Relaxed structures from a DFT study of the B20 CoSi(001) / 28.6 O atoms per nm² / B20 CoSi(001) junction

They can include metastable forms and reference structures, such as a clean host or a free molecule. Learned potentials proposed many of the starting structures, and made any amorphous part.

The stack (Co84O22Si84), relaxed in r2SCAN under constraints:
190
Lattice="8.7648 0 0 0 8.7648 0 0 0 41" pbc="T T F"
Si 0.047 0.868 6.547
Si 4.429 0.868 6.547
Co 0.915 3.106 6.5
Co 5.297 3.106 6.5
Si 0.047 5.25 6.547
Si 4.429 5.25 6.547
Co 0.915 7.488 6.5
Co 5.297 7.488 6.5
Co 2.191 0.915 7.415
Co 6.574 0.915 7.415
Si 3.059 3.059 7.368
Si 7.441 3.059 7.368
Co 2.191 5.297 7.415
Co 6.574 5.297 7.415
Si 3.059 7.441 7.368
Si 7.441 7.441 7.368
Co 0 0 8.691
Co 4.382 0 8.691
Si 0.868 2.238 8.738
Si 5.25 2.238 8.738
Co 0 4.382 8.691
Co 4.382 4.382 8.691
Si 0.868 6.621 8.738
Si 5.25 6.621 8.738
Si 2.238 0.047 9.559
Si 6.621 0.047 9.559
Co 3.106 2.191 9.606
Co 7.488 2.191 9.606
Si 2.238 4.429 9.559
Si 6.621 4.429 9.559
Co 3.106 6.574 9.606
Co 7.488 6.574 9.606
Si 4.418 0.849 10.933
Co 0.933 3.087 10.879
Co 5.285 3.102 10.889
Si 0.049 5.249 10.917
Co 0.924 7.489 10.898
Co 5.301 7.485 10.89
Si 0.064 0.874 10.957
Si 4.443 5.261 10.952
Si 7.42 3.082 11.717
Co 2.194 5.289 11.723
Si 7.439 7.446 11.744
Co 2.197 0.915 11.845
Co 6.566 0.907 11.778
Si 3.085 3.033 11.755
Co 6.58 5.328 11.796
Si 3.022 7.427 11.814
Co 0.029 4.341 13.001
Si 5.22 2.188 13.149
Co 4.396 4.395 13.091
Co 4.376 8.73 13.05
Co 8.736 8.736 13.073
Si 0.893 6.585 13.201
Si 0.87 2.171 13.253
Si 5.237 6.622 13.259
Si 2.24 4.305 13.733
Co 7.425 2.231 13.826
Co 7.502 6.633 13.949
Si 6.571 0 13.952
Si 6.717 4.475 13.974
Co 3.017 6.567 14.006
Si 2.288 0.044 14.126
Co 3.123 2.145 14.064
Co 5.4 3.163 15.144
Co 1.027 5.259 15.26
Co 0.755 7.622 15.273
Co 4.759 0.681 15.441
Co 0.241 1.175 15.382
Co 5.51 5.834 15.373
Co 3.276 4.058 15.694
Si 1.343 3.036 15.807
Co 7.887 3.575 15.826
Si 6.813 1.591 15.954
Co 6.963 8.051 16.035
Si 7.778 5.921 16.123
O 3.968 6.395 16.657
Si 4.156 2.308 16.796
Si 2.275 6.152 16.841
Si 4.819 7.863 16.936
O 1.795 7.735 17.061
Si 0.849 0.317 17.319
O 7.652 4.865 17.468
O 2.048 5.553 18.34
O 8.324 8.589 18.257
O 1.788 1.147 18.401
O 4.4 2.342 18.429
O 4.621 8.006 18.573
Si 7.222 4.943 19.037
O 6.4 6.296 19.247
O 6.444 3.606 19.454
Si 4.89 3.248 19.689
O 4.091 4.664 19.689
Si 2.49 4.816 19.687
O 1.868 3.336 19.839
Si 5.549 7.542 19.81
Si 8.143 0.045 19.862
Si 1.597 1.76 19.894
O 8.517 5.058 19.965
O 6.574 8.75 20.198
O 0.047 1.449 20.3
O 0.191 7.638 20.623
O 2.574 1.091 20.999
O 1.982 5.704 20.959
Si 0.414 6.102 20.996
O 4.662 2.57 21.127
O 4.804 7.115 21.171
Si 3.647 1.702 22.095
O 8.446 5.875 22.427
O 4.638 0.452 22.594
Si 4.698 7.551 22.749
Si 2.916 4.287 23.727
Si 8.293 4.749 23.708
Si 7.561 0.58 23.916
Co 8.397 7.268 24.005
Co 2.972 2.162 24.151
Co 3.657 6.307 24.179
Co 5.348 1.207 24.343
Co 7.259 2.791 24.302
Si 1.935 7.644 24.329
Co 5.035 3.669 24.404
Co 1.006 3.266 24.581
Co 6.406 5.434 24.638
Co 0.987 0.836 24.672
Co 5.934 7.629 24.661
Co 1.352 5.54 24.871
Co 3.418 8.721 25.861
Si 4.26 2.221 26.018
Co 3.362 4.422 26.046
Si 8.588 2.129 26.089
Co 7.895 4.373 26.102
Si 8.6 6.591 26.107
Co 7.75 8.669 26.079
Si 4.433 6.55 26.159
Si 5.646 4.351 26.617
Si 5.579 0.029 26.665
Si 1.268 0.008 26.789
Co 2.133 2.134 26.879
Co 6.468 2.133 26.873
Si 1.286 4.388 26.855
Co 2.199 6.607 26.95
Co 6.529 6.485 27.016
Si 7.819 0.835 28.228
Si 3.455 0.851 28.186
Co 4.333 3.107 28.152
Co 8.704 3.059 28.2
Si 3.468 5.241 28.244
Co 4.338 7.518 28.206
Co 8.724 7.473 28.228
Si 7.865 5.215 28.273
Si 2.101 3.03 29.031
Si 6.459 3.042 29.027
Co 1.218 0.9 29.085
Co 5.581 0.904 29.084
Co 1.238 5.273 29.105
Co 5.584 5.263 29.119
Si 2.09 7.436 29.062
Si 6.461 7.432 29.07
Si 4.283 2.223 30.429
Si 8.665 2.223 30.429
Co 3.415 4.367 30.381
Co 7.798 4.367 30.381
Si 4.283 6.605 30.429
Si 8.665 6.605 30.429
Co 3.415 8.749 30.381
Co 7.798 8.749 30.381
Si 1.271 0.031 31.249
Si 5.654 0.031 31.249
Si 1.271 4.414 31.249
Si 5.654 4.414 31.249
Co 2.139 2.176 31.296
Co 6.521 2.176 31.296
Co 2.139 6.558 31.296
Co 6.521 6.558 31.296
Si 3.462 0.852 32.62
Si 7.845 0.852 32.62
Co 4.33 3.09 32.573
Co 8.712 3.09 32.573
Si 3.462 5.234 32.62
Si 7.845 5.234 32.62
Co 4.33 7.473 32.573
Co 8.712 7.473 32.573
Si 2.092 3.043 33.44
Si 6.474 3.043 33.44
Si 2.092 7.425 33.44
Si 6.474 7.425 33.44
Co 1.224 0.899 33.487
Co 5.606 0.899 33.487
Co 1.224 5.281 33.487
Co 5.606 5.281 33.487

The stack (Co85O22Si85), relaxed in r2SCAN under constraints:
192
Lattice="8.7648 0 0 0 8.7648 0 0 0 41" pbc="T T F"
Si 0.047 0.868 6.547
Si 4.429 0.868 6.547
Co 0.915 3.106 6.5
Co 5.297 3.106 6.5
Si 0.047 5.25 6.547
Si 4.429 5.25 6.547
Co 0.915 7.488 6.5
Co 5.297 7.488 6.5
Co 2.191 0.915 7.415
Co 6.574 0.915 7.415
Si 3.059 3.059 7.368
Si 7.441 3.059 7.368
Co 2.191 5.297 7.415
Co 6.574 5.297 7.415
Si 3.059 7.441 7.368
Si 7.441 7.441 7.368
Co 0 0 8.691
Co 4.382 0 8.691
Si 0.868 2.238 8.738
Si 5.25 2.238 8.738
Co 0 4.382 8.691
Co 4.382 4.382 8.691
Si 0.868 6.621 8.738
Si 5.25 6.621 8.738
Si 2.238 0.047 9.559
Si 6.621 0.047 9.559
Co 3.106 2.191 9.606
Co 7.488 2.191 9.606
Si 2.238 4.429 9.559
Si 6.621 4.429 9.559
Co 3.106 6.574 9.606
Co 7.488 6.574 9.606
Si 0.063 0.867 10.939
Si 4.416 0.864 10.935
Co 0.939 3.097 10.899
Co 5.297 3.098 10.896
Si 4.42 5.236 10.936
Si 0.062 5.253 10.93
Co 0.929 7.484 10.894
Co 5.284 7.477 10.886
Co 6.563 0.932 11.734
Si 7.459 3.053 11.738
Co 6.566 5.289 11.743
Si 7.431 7.453 11.732
Co 2.195 0.892 11.803
Si 3.062 3.023 11.8
Co 2.205 5.299 11.794
Si 3.046 7.427 11.794
Co 0.019 4.401 13.05
Co 0.018 8.739 13.043
Co 4.385 4.343 13.065
Co 4.355 8.755 13.062
Si 0.919 2.228 13.188
Si 5.221 2.182 13.23
Si 0.897 6.608 13.179
Si 5.215 6.585 13.168
Si 6.571 0.048 13.792
Si 6.626 4.344 13.799
Co 7.537 2.148 13.906
Si 2.266 4.434 13.917
Co 7.404 6.552 13.853
Co 3.05 2.209 14.026
Co 3.147 6.559 14.084
Si 2.318 8.699 14.077
Co 0.868 1.054 15.253
Co 5.471 3.15 15.28
Co 1.001 3.309 15.315
Co 5.366 5.492 15.297
Co 0.523 7.231 15.326
Co 5.305 7.736 15.296
Co 7.82 4.713 15.637
Co 7.538 0.219 15.73
Co 3.321 4.545 15.923
Si 7.747 2.457 16.111
Si 7.157 6.769 16.126
Si 1.21 5.35 16.498
O 4.768 1.836 16.663
Si 5.649 0.453 16.86
Si 3.898 6.557 16.874
Si 1.5 8.487 16.881
O 2.937 7.854 17.303
Si 4.207 3.118 17.605
O 0.683 5.501 18.075
O 0.908 0.258 18.29
O 4.406 6.206 18.424
O 5.628 0.21 18.467
O 3.195 2.348 18.667
O 5.486 3.425 18.656
O 7.404 7.072 18.82
Si 8.44 5.881 19.266
Si 6.665 8.351 19.523
Si 0.547 0.944 19.691
O 2.64 4.633 19.716
O 7.562 4.628 19.733
O 0.911 2.512 19.819
Si 3.826 5.733 19.848
O 7.74 0.722 19.928
Si 2.445 3.046 19.92
Si 6.121 3.976 20.04
O 0.52 6.449 20.52
O 5.073 5.07 20.654
O 3.15 6.941 20.682
O 1.398 0.172 20.834
O 5.896 7.906 20.858
Si 1.672 7.384 21.136
O 6.389 2.868 21.217
O 2.985 2.755 21.416
O 4.013 0.55 22.023
Si 5.36 8.399 22.312
Si 3.402 1.927 22.762
Si 6.503 2.658 22.841
O 1.548 7.259 22.753
Si 4.598 5.119 23.902
Co 6.35 0.596 24.012
Si 1.294 6.19 24.042
Co 1.113 2.262 24.131
Co 5.671 7.024 24.063
Co 2.562 4.203 24.205
Co 6.772 4.624 24.185
Co 1.965 8.677 24.158
Co 4.912 2.949 24.268
Co 0.151 4.317 24.644
Si 8.523 0.125 24.655
Co 7.638 2.324 24.815
Co 7.912 6.632 24.911
Si 4.261 8.599 24.904
Co 3.186 1.815 25.02
Co 3.318 6.567 25.056
Si 1.936 3.408 26.175
Si 6.336 3.532 26.167
Co 5.515 5.658 26.192
Si 6.39 7.872 26.155
Co 1.106 1.19 26.256
Co 5.479 1.279 26.261
Co 1.173 5.636 26.305
Si 1.94 7.837 26.268
Si 7.751 5.643 26.941
Si 7.696 1.303 26.967
Si 3.359 1.24 27.141
Co 4.211 3.391 27.098
Co 8.602 3.421 27.096
Si 3.393 5.612 27.063
Co 8.593 7.83 27.138
Co 4.253 7.793 27.159
Si 1.141 2.1 28.426
Si 5.544 2.123 28.431
Co 2.03 4.308 28.378
Co 6.409 4.353 28.354
Si 1.165 6.484 28.441
Si 5.566 6.48 28.415
Co 2.015 8.715 28.417
Co 6.406 8.737 28.368
Si 4.173 4.289 29.236
Si 8.546 4.301 29.23
Co 3.295 2.151 29.309
Co 7.671 2.161 29.287
Co 3.304 6.524 29.302
Co 7.678 6.53 29.287
Si 4.173 8.666 29.271
Si 8.53 8.685 29.252
Co 1.107 1.239 30.576
Co 5.49 1.239 30.576
Si 1.975 3.478 30.623
Si 6.357 3.478 30.623
Co 1.107 5.622 30.576
Co 5.49 5.622 30.576
Si 1.975 7.86 30.623
Si 6.357 7.86 30.623
Si 3.345 1.286 31.443
Si 7.728 1.286 31.443
Si 3.345 5.669 31.443
Si 7.728 5.669 31.443
Co 4.213 3.43 31.49
Co 8.595 3.43 31.49
Co 4.213 7.813 31.49
Co 8.595 7.813 31.49
Si 1.154 2.107 32.814
Si 5.537 2.107 32.814
Co 2.022 4.345 32.767
Co 6.404 4.345 32.767
Si 1.154 6.489 32.814
Si 5.537 6.489 32.814
Co 2.022 8.727 32.767
Co 6.404 8.727 32.767
Si 4.166 4.298 33.634
Si 8.548 4.298 33.634
Si 4.166 8.68 33.634
Si 8.548 8.68 33.634
Co 3.298 2.154 33.681
Co 7.681 2.154 33.681
Co 3.298 6.536 33.681
Co 7.681 6.536 33.681

The stack (Co86O22Si86, net moment 29.3 μB), relaxed in r2SCAN under constraints:
194
Lattice="8.7648 0 0 0 8.7648 0 0 0 41" pbc="T T F"
Si 0.047 0.868 6.547
Si 4.429 0.868 6.547
Co 0.915 3.106 6.5
Co 5.297 3.106 6.5
Si 0.047 5.25 6.547
Si 4.429 5.25 6.547
Co 0.915 7.488 6.5
Co 5.297 7.488 6.5
Co 2.191 0.915 7.415
Co 6.574 0.915 7.415
Si 3.059 3.059 7.368
Si 7.441 3.059 7.368
Co 2.191 5.297 7.415
Co 6.574 5.297 7.415
Si 3.059 7.441 7.368
Si 7.441 7.441 7.368
Co 0 0 8.691
Co 4.382 0 8.691
Si 0.868 2.238 8.738
Si 5.25 2.238 8.738
Co 0 4.382 8.691
Co 4.382 4.382 8.691
Si 0.868 6.621 8.738
Si 5.25 6.621 8.738
Si 2.238 0.047 9.559
Si 6.621 0.047 9.559
Co 3.106 2.191 9.606
Co 7.488 2.191 9.606
Si 2.238 4.429 9.559
Si 6.621 4.429 9.559
Co 3.106 6.574 9.606
Co 7.488 6.574 9.606
Si 0.045 0.857 10.947
Co 0.929 3.095 10.881
Co 5.302 3.108 10.895
Si 0.049 5.263 10.935
Co 0.936 7.491 10.913
Co 5.304 7.488 10.901
Si 4.437 0.878 10.959
Si 4.443 5.258 10.952
Si 7.456 3.051 11.733
Co 2.203 0.89 11.794
Co 6.576 0.931 11.782
Si 3.059 3.057 11.76
Co 2.195 5.328 11.755
Co 6.574 5.31 11.805
Si 3.087 7.419 11.787
Si 7.421 7.441 11.798
Co 8.762 4.375 13.029
Si 0.88 2.21 13.12
Co 4.412 4.35 13.069
Co 0.014 8.722 13.079
Co 4.38 8.756 13.089
Si 0.85 6.571 13.249
Si 5.27 2.22 13.256
Si 5.261 6.587 13.275
Si 2.27 4.488 13.813
Si 6.545 0.059 13.887
Si 6.565 4.263 13.85
Si 2.227 8.642 13.888
Co 3.037 2.172 13.977
Co 7.544 2.17 14.01
Co 3.151 6.567 14.088
Co 7.418 6.629 14.062
Co 1.068 3.308 15.171
Co 1.02 1.058 15.312
Co 4.565 1.254 15.462
Co 8.011 4.732 15.487
Co 5.444 5.319 15.489
Co 0.762 7.089 15.577
Co 5.29 7.686 15.556
Co 3.397 4.257 15.712
Co 7.607 0.08 15.87
Co 2.903 8.389 16.026
Si 8.055 2.262 16.169
Si 7.222 6.663 16.444
Si 2.604 2.325 16.549
Si 1.365 5.078 16.516
Si 3.701 6.361 16.672
Si 5.602 3.549 17.116
Si 0.798 8.671 17.115
O 5.305 1.866 17.235
O 7.309 3.349 17.166
Si 5.966 0.316 17.356
O 0.806 4.845 18.067
O 7.349 6.351 18.064
O 2.712 2.41 18.199
O 3.77 6.409 18.318
O 0.699 0.441 18.623
O 5.364 3.917 18.694
O 5.859 8.66 18.947
Si 8.48 5.63 18.973
Si 2.505 3 19.698
Si 3.624 5.898 19.828
O 0.533 6.754 19.768
O 2.699 4.584 19.897
O 7.622 4.695 19.983
Si 0.423 1.102 20.076
O 0.988 2.601 20.126
Si 6.051 4.363 20.07
O 7.619 1.116 20.378
Si 6.373 0.087 20.494
O 5.073 5.599 20.528
O 2.958 7.041 20.748
O 3.481 2.308 20.763
Si 1.391 7.331 21
O 1.188 0.16 21.139
O 5.861 3.306 21.289
O 6.825 7.49 21.284
O 5.299 0.757 21.473
Si 4.681 2.224 21.862
O 0.837 6.614 22.306
Co 5.445 4.715 22.845
Si 6.578 6.757 22.759
Si 0.546 6.735 23.915
Co 7.752 4.978 24.038
Co 4.418 2.749 24.062
Si 3.583 0.595 24.16
Si 7.895 0.873 24.171
Co 0.116 2.869 24.227
Si 3.557 5.069 24.221
Co 4.797 7.203 24.248
Co 7.321 7.546 24.661
Si 2.292 2.843 24.814
Co 6.625 2.935 24.86
Co 2.48 7.297 24.907
Co 1.331 0.637 24.991
Co 5.747 0.657 25.023
Co 1.431 4.972 25.066
Co 5.748 5.15 25.132
Co 3.584 1.617 26.322
Co 7.988 1.556 26.407
Si 4.481 3.734 26.4
Si 0.006 3.762 26.352
Co 3.619 5.926 26.44
Co 7.975 5.945 26.419
Si 0.094 8.102 26.426
Si 4.458 8.113 26.431
Si 1.404 1.607 27.148
Si 5.798 1.625 27.14
Si 1.419 5.992 27.125
Si 5.806 6.036 27.229
Co 2.277 3.715 27.281
Co 6.673 3.736 27.316
Co 2.287 8.136 27.29
Co 6.67 8.142 27.285
Co 0.105 0.307 28.581
Co 4.493 0.325 28.56
Si 3.627 2.454 28.592
Si 8.019 2.452 28.606
Co 0.12 4.684 28.565
Co 4.492 4.675 28.587
Si 3.618 6.832 28.613
Si 8.017 6.83 28.599
Si 2.25 0.27 29.412
Si 6.638 0.275 29.407
Si 2.253 4.653 29.405
Si 6.636 4.658 29.423
Co 1.382 2.509 29.475
Co 5.763 2.508 29.482
Co 1.382 6.888 29.478
Co 5.761 6.903 29.474
Co 3.575 1.591 30.763
Co 7.957 1.591 30.763
Si 0.06 3.829 30.81
Si 4.442 3.829 30.81
Co 3.575 5.973 30.763
Co 7.957 5.973 30.763
Si 0.06 8.211 30.81
Si 4.442 8.211 30.81
Si 1.431 1.638 31.63
Si 5.813 1.638 31.63
Si 1.431 6.02 31.63
Si 5.813 6.02 31.63
Co 2.298 3.782 31.677
Co 6.681 3.782 31.677
Co 2.298 8.164 31.677
Co 6.681 8.164 31.677
Co 0.107 0.314 32.954
Co 4.49 0.314 32.954
Si 3.622 2.458 33.001
Si 8.004 2.458 33.001
Co 0.107 4.696 32.954
Co 4.49 4.696 32.954
Si 3.622 6.841 33.001
Si 8.004 6.841 33.001
Si 2.251 0.267 33.821
Si 6.634 0.267 33.821
Si 2.251 4.649 33.821
Si 6.634 4.649 33.821
Co 1.384 2.505 33.868
Co 5.766 2.505 33.868
Co 1.384 6.888 33.868
Co 5.766 6.888 33.868

The stack (Co86O22Si86, net moment 4.6 μB), relaxed in r2SCAN under constraints:
194
Lattice="8.7648 0 0 0 8.7648 0 0 0 41" pbc="T T F"
Si 0.047 0.868 6.547
Si 4.429 0.868 6.547
Co 0.915 3.106 6.5
Co 5.297 3.106 6.5
Si 0.047 5.25 6.547
Si 4.429 5.25 6.547
Co 0.915 7.488 6.5
Co 5.297 7.488 6.5
Co 2.191 0.915 7.415
Co 6.574 0.915 7.415
Si 3.059 3.059 7.368
Si 7.441 3.059 7.368
Co 2.191 5.297 7.415
Co 6.574 5.297 7.415
Si 3.059 7.441 7.368
Si 7.441 7.441 7.368
Co 0 0 8.691
Co 4.382 0 8.691
Si 0.868 2.238 8.738
Si 5.25 2.238 8.738
Co 0 4.382 8.691
Co 4.382 4.382 8.691
Si 0.868 6.621 8.738
Si 5.25 6.621 8.738
Si 2.238 0.047 9.559
Si 6.621 0.047 9.559
Co 3.106 2.191 9.606
Co 7.488 2.191 9.606
Si 2.238 4.429 9.559
Si 6.621 4.429 9.559
Co 3.106 6.574 9.606
Co 7.488 6.574 9.606
Co 0.923 3.095 10.88
Co 5.302 3.11 10.894
Si 0.047 5.264 10.938
Si 4.44 5.258 10.95
Co 0.926 7.494 10.914
Co 5.304 7.486 10.901
Si 0.042 0.858 10.955
Si 4.436 0.875 10.958
Si 7.455 3.053 11.738
Co 2.201 0.89 11.795
Co 6.573 0.932 11.782
Si 3.058 3.058 11.76
Co 2.191 5.327 11.759
Co 6.571 5.313 11.806
Si 3.086 7.419 11.785
Si 7.422 7.445 11.801
Co 8.76 4.377 13.033
Si 0.878 2.211 13.122
Co 4.411 4.35 13.067
Co 0.017 8.725 13.088
Co 4.379 8.756 13.09
Si 5.268 2.22 13.258
Si 0.848 6.572 13.251
Si 5.259 6.588 13.279
Si 2.268 4.489 13.814
Si 6.544 0.061 13.89
Si 6.561 4.265 13.852
Si 2.228 8.641 13.891
Co 3.035 2.174 13.977
Co 7.54 2.173 14.012
Co 3.149 6.567 14.092
Co 7.416 6.629 14.062
Co 1.069 3.307 15.173
Co 1.017 1.059 15.31
Co 4.562 1.26 15.467
Co 8.01 4.734 15.488
Co 5.444 5.318 15.493
Co 0.759 7.092 15.578
Co 5.292 7.688 15.555
Co 3.396 4.26 15.711
Co 7.607 0.082 15.873
Co 2.906 8.392 16.026
Si 8.056 2.265 16.17
Si 7.222 6.665 16.445
Si 2.61 2.324 16.548
Si 1.364 5.081 16.516
Si 3.703 6.365 16.672
Si 5.607 3.554 17.117
Si 0.805 8.672 17.115
O 5.308 1.871 17.238
O 7.313 3.353 17.169
Si 5.962 0.318 17.356
O 0.808 4.848 18.068
O 7.349 6.352 18.065
O 2.714 2.413 18.198
O 3.765 6.412 18.318
O 0.704 0.444 18.622
O 5.365 3.922 18.693
O 5.854 8.662 18.947
Si 8.481 5.633 18.973
Si 2.506 3.002 19.697
Si 3.623 5.901 19.828
O 0.533 6.757 19.768
O 2.701 4.586 19.897
O 7.623 4.698 19.985
Si 0.423 1.104 20.074
O 0.989 2.603 20.125
Si 6.052 4.369 20.07
O 7.618 1.118 20.372
Si 6.372 0.09 20.492
O 5.073 5.605 20.526
O 2.956 7.044 20.749
O 3.481 2.308 20.761
Si 1.39 7.334 21
O 1.186 0.163 21.14
O 5.858 3.31 21.287
O 6.824 7.494 21.283
O 5.301 0.761 21.472
Si 4.68 2.227 21.861
O 0.834 6.616 22.306
Co 5.442 4.719 22.843
Si 6.576 6.761 22.758
Si 0.543 6.738 23.915
Co 7.75 4.98 24.036
Co 4.416 2.751 24.062
Si 3.58 0.597 24.159
Si 7.893 0.874 24.17
Co 0.113 2.87 24.225
Si 3.554 5.07 24.221
Co 4.793 7.205 24.246
Co 7.317 7.548 24.66
Si 2.289 2.845 24.814
Co 6.623 2.937 24.859
Co 2.475 7.3 24.909
Co 1.328 0.64 24.99
Co 5.744 0.66 25.021
Co 1.428 4.974 25.064
Co 5.745 5.152 25.13
Co 3.581 1.617 26.322
Co 7.985 1.558 26.406
Si 4.477 3.735 26.398
Si 0.004 3.762 26.351
Co 3.617 5.928 26.439
Co 7.973 5.944 26.417
Si 0.092 8.102 26.423
Si 4.457 8.115 26.429
Si 1.401 1.608 27.146
Si 5.794 1.624 27.141
Si 1.416 5.991 27.125
Si 5.804 6.038 27.227
Co 2.275 3.716 27.28
Co 6.669 3.737 27.313
Co 2.283 8.134 27.291
Co 6.668 8.143 27.284
Co 0.107 0.308 28.578
Co 4.49 0.323 28.56
Si 3.625 2.453 28.591
Si 8.015 2.452 28.606
Co 0.117 4.685 28.564
Co 4.49 4.677 28.585
Si 3.618 6.833 28.613
Si 8.015 6.831 28.596
Si 2.249 0.27 29.414
Si 6.637 0.279 29.405
Si 2.251 4.652 29.405
Si 6.635 4.656 29.42
Co 1.38 2.509 29.474
Co 5.758 2.509 29.475
Co 1.378 6.888 29.477
Co 5.764 6.903 29.476
Co 3.575 1.591 30.763
Co 7.957 1.591 30.763
Si 0.06 3.829 30.81
Si 4.442 3.829 30.81
Co 3.575 5.973 30.763
Co 7.957 5.973 30.763
Si 0.06 8.211 30.81
Si 4.442 8.211 30.81
Si 1.431 1.638 31.63
Si 5.813 1.638 31.63
Si 1.431 6.02 31.63
Si 5.813 6.02 31.63
Co 2.298 3.782 31.677
Co 6.681 3.782 31.677
Co 2.298 8.164 31.677
Co 6.681 8.164 31.677
Co 0.107 0.314 32.954
Co 4.49 0.314 32.954
Si 3.622 2.458 33.001
Si 8.004 2.458 33.001
Co 0.107 4.696 32.954
Co 4.49 4.696 32.954
Si 3.622 6.841 33.001
Si 8.004 6.841 33.001
Si 2.251 0.267 33.821
Si 6.634 0.267 33.821
Si 2.251 4.649 33.821
Si 6.634 4.649 33.821
Co 1.384 2.505 33.868
Co 5.766 2.505 33.868
Co 1.384 6.888 33.868
Co 5.766 6.888 33.868

The stack (Co86O22Si86, net moment 8.5 μB), relaxed in r2SCAN under constraints:
194
Lattice="8.7648 0 0 0 8.7648 0 0 0 41" pbc="T T F"
Si 0.047 0.868 6.547
Si 4.429 0.868 6.547
Co 0.915 3.106 6.5
Co 5.297 3.106 6.5
Si 0.047 5.25 6.547
Si 4.429 5.25 6.547
Co 0.915 7.488 6.5
Co 5.297 7.488 6.5
Co 2.191 0.915 7.415
Co 6.574 0.915 7.415
Si 3.059 3.059 7.368
Si 7.441 3.059 7.368
Co 2.191 5.297 7.415
Co 6.574 5.297 7.415
Si 3.059 7.441 7.368
Si 7.441 7.441 7.368
Co 0 0 8.691
Co 4.382 0 8.691
Si 0.868 2.238 8.738
Si 5.25 2.238 8.738
Co 0 4.382 8.691
Co 4.382 4.382 8.691
Si 0.868 6.621 8.738
Si 5.25 6.621 8.738
Si 2.238 0.047 9.559
Si 6.621 0.047 9.559
Co 3.106 2.191 9.606
Co 7.488 2.191 9.606
Si 2.238 4.429 9.559
Si 6.621 4.429 9.559
Co 3.106 6.574 9.606
Co 7.488 6.574 9.606
Co 0.933 3.088 10.885
Co 5.306 3.111 10.892
Si 0.052 5.256 10.936
Si 4.438 5.258 10.939
Co 0.926 7.495 10.91
Co 5.299 7.497 10.902
Si 0.041 0.861 10.956
Si 4.433 0.879 10.966
Si 7.453 3.054 11.746
Co 2.197 0.886 11.798
Co 6.564 0.946 11.795
Si 3.059 3.043 11.78
Co 2.195 5.315 11.765
Co 6.571 5.31 11.788
Si 3.087 7.422 11.787
Si 7.422 7.453 11.785
Co 4.414 4.347 13.044
Co 0.016 4.358 13.034
Co 4.375 0.009 13.115
Si 0.894 2.209 13.147
Co 0.011 8.73 13.093
Si 0.859 6.56 13.224
Si 5.255 6.604 13.249
Si 5.258 2.225 13.327
Si 6.559 4.297 13.839
Si 6.544 0.081 13.888
Si 2.292 4.507 13.869
Si 2.212 8.62 13.89
Co 3.067 2.123 14.003
Co 7.519 2.202 14.025
Co 3.145 6.575 14.036
Co 7.424 6.644 14.001
Co 1.154 3.267 15.209
Co 0.989 1.02 15.311
Co 8.045 4.726 15.443
Co 5.527 5.473 15.446
Co 0.678 7.151 15.497
Co 5.301 7.74 15.508
Co 3.784 3.906 15.586
Co 4.981 1.549 15.745
Co 7.581 0.136 15.839
Co 3.058 8.514 15.986
Si 8.08 2.297 16.173
Si 7.272 6.727 16.437
Si 2.814 2.006 16.532
Si 1.255 5.135 16.544
O 2.881 5.197 16.919
Si 3.895 6.54 16.885
Si 5.624 3.475 16.983
Si 1.064 8.583 17.111
O 7.3 3.309 17.21
Si 5.893 0.309 17.294
O 0.639 4.825 18.041
O 2.756 2.385 18.143
O 7.315 6.446 18.072
O 4.105 6.614 18.522
O 0.647 0.39 18.557
O 5.329 3.733 18.611
O 5.853 0.062 18.907
Si 8.398 5.652 18.976
Si 2.505 3.005 19.612
O 2.67 4.605 19.699
O 0.539 6.715 19.768
O 7.544 4.682 19.944
Si 3.656 5.861 19.871
Si 0.453 1.056 20.024
O 0.992 2.57 20.037
Si 6.02 4.188 20.003
O 7.673 1.017 20.446
Si 6.355 0.079 20.471
O 5.018 5.347 20.615
O 3.48 2.384 20.725
O 2.948 6.905 20.87
O 1.31 0.144 21.044
Si 1.389 7.299 21.002
O 5.94 3.132 21.227
O 6.71 7.416 21.193
O 5.233 0.697 21.434
Si 4.669 2.189 21.822
O 0.702 6.684 22.295
Co 5.375 4.69 22.745
Si 6.503 6.729 22.702
Si 0.459 6.783 23.911
Co 4.361 2.758 24.003
Co 7.702 4.989 23.979
Si 3.511 0.616 24.102
Si 7.836 0.869 24.117
Si 3.49 5.073 24.15
Co 0.056 2.872 24.158
Co 4.71 7.225 24.176
Co 7.213 7.551 24.604
Si 2.231 2.864 24.754
Co 6.571 2.953 24.785
Co 1.274 0.662 24.934
Co 2.415 7.318 24.852
Co 5.679 0.681 24.959
Co 1.371 4.993 25.004
Co 5.679 5.169 25.033
Co 3.521 1.636 26.259
Co 7.923 1.579 26.341
Si 4.421 3.755 26.329
Si 8.713 3.781 26.285
Co 7.918 5.967 26.348
Co 3.561 5.944 26.368
Si 0.027 8.127 26.357
Si 4.4 8.134 26.366
Si 1.341 1.632 27.085
Si 5.733 1.645 27.076
Si 1.36 6.012 27.062
Si 5.746 6.055 27.145
Co 2.221 3.737 27.215
Co 6.61 3.759 27.241
Co 2.224 8.154 27.228
Co 6.612 8.162 27.219
Co 0.046 0.33 28.513
Co 4.428 0.345 28.495
Si 3.566 2.473 28.522
Si 7.955 2.474 28.537
Co 0.054 4.705 28.496
Co 4.432 4.7 28.516
Si 7.956 6.849 28.527
Si 3.564 6.851 28.543
Si 2.189 0.294 29.348
Si 6.576 0.301 29.339
Si 2.191 4.675 29.336
Si 6.576 4.679 29.35
Co 1.314 2.528 29.406
Co 5.692 2.529 29.405
Co 1.315 6.909 29.405
Co 5.7 6.92 29.406
Co 3.521 1.613 30.695
Co 7.903 1.613 30.695
Si 0.006 3.851 30.742
Si 4.388 3.851 30.742
Co 3.521 5.995 30.695
Co 7.903 5.995 30.695
Si 0.006 8.233 30.742
Si 4.388 8.233 30.742
Si 1.376 1.66 31.562
Si 5.759 1.66 31.562
Co 2.244 3.804 31.609
Co 6.626 3.804 31.609
Si 1.376 6.042 31.562
Si 5.759 6.042 31.562
Co 2.244 8.186 31.609
Co 6.626 8.186 31.609
Co 0.053 0.336 32.886
Co 4.435 0.336 32.886
Si 3.568 2.48 32.933
Si 7.95 2.48 32.933
Co 0.053 4.719 32.886
Co 4.435 4.719 32.886
Si 3.568 6.863 32.933
Si 7.95 6.863 32.933
Si 2.197 0.289 33.753
Si 6.579 0.289 33.753
Co 1.329 2.527 33.801
Co 5.712 2.527 33.801
Si 2.197 4.671 33.753
Si 6.579 4.671 33.753
Co 1.329 6.91 33.801
Co 5.712 6.91 33.801
